Relaxed crystal structures

Gd4Sb3 (I-43d), relaxed in r2SCAN:
{"group": "I-43d", "cell": {"a": 9.312}, "sites": [["Gd", "16c", 0.0734, 0.0734, 0.0734], ["Sb", "12a", 0.375, 0, 0.25]]}

Gd4Pt3Bi4 (P-43m), relaxed in r2SCAN:
{"group": "P-43m", "cell": {"a": 6.678}, "sites": [["Gd", "4e", 0.2426, 0.2426, 0.2426], ["Bi", "4e", 0.7505, 0.7505, 0.7505], ["Pt", "3c", 0, 0.5, 0.5]]}

Gd3Pt2AuBi3 (P3m1), relaxed in r2SCAN:
{"group": "P3m1", "cell": {"a": 4.813, "c": 11.799}, "sites": [["Gd", "1a", 0, 0, 0.997], ["Gd", "1c", "2/3", "1/3", 0.3388], ["Gd", "1b", "1/3", "2/3", 0.6684], ["Au", "1a", 0, 0, 0.2526], ["Pt", "1c", "2/3", "1/3", 0.5869], ["Pt", "1b", "1/3", "2/3", 0.9126], ["Bi", "1a", 0, 0, 0.5085], ["Bi", "1c", "2/3", "1/3", 0.8341], ["Bi", "1b", "1/3", "2/3", 0.1612]]}

Gd3Au3Bi4 (I-43d), relaxed in r2SCAN:
{"group": "I-43d", "cell": {"a": 10.162}, "sites": [["Gd", "12a", 0.375, 0, 0.25], ["Au", "12b", 0.875, 0, 0.25], ["Bi", "16c", 0.0894, 0.0894, 0.0894]]}

Gd7Pt6Bi7 (R3), relaxed in r2SCAN:
{"group": "R3", "cell": {"a": 12.549, "c": 11.614}, "sites": [["Gd", "3a", 0, 0, 0.757], ["Gd", "9b", 0.429, 0.1426, 0.7465], ["Gd", "9b", 0.5626, 0.8492, 0.7439], ["Pt", "9b", 0.4313, 0.146, -0.0037], ["Pt", "9b", 0.5746, 0.8619, -0.0025], ["Bi", "3a", 0, 0, 0.2471], ["Bi", "9b", 0.428, 0.1428, 0.2464], ["Bi", "9b", 0.5714, 0.8577, 0.2471]]}
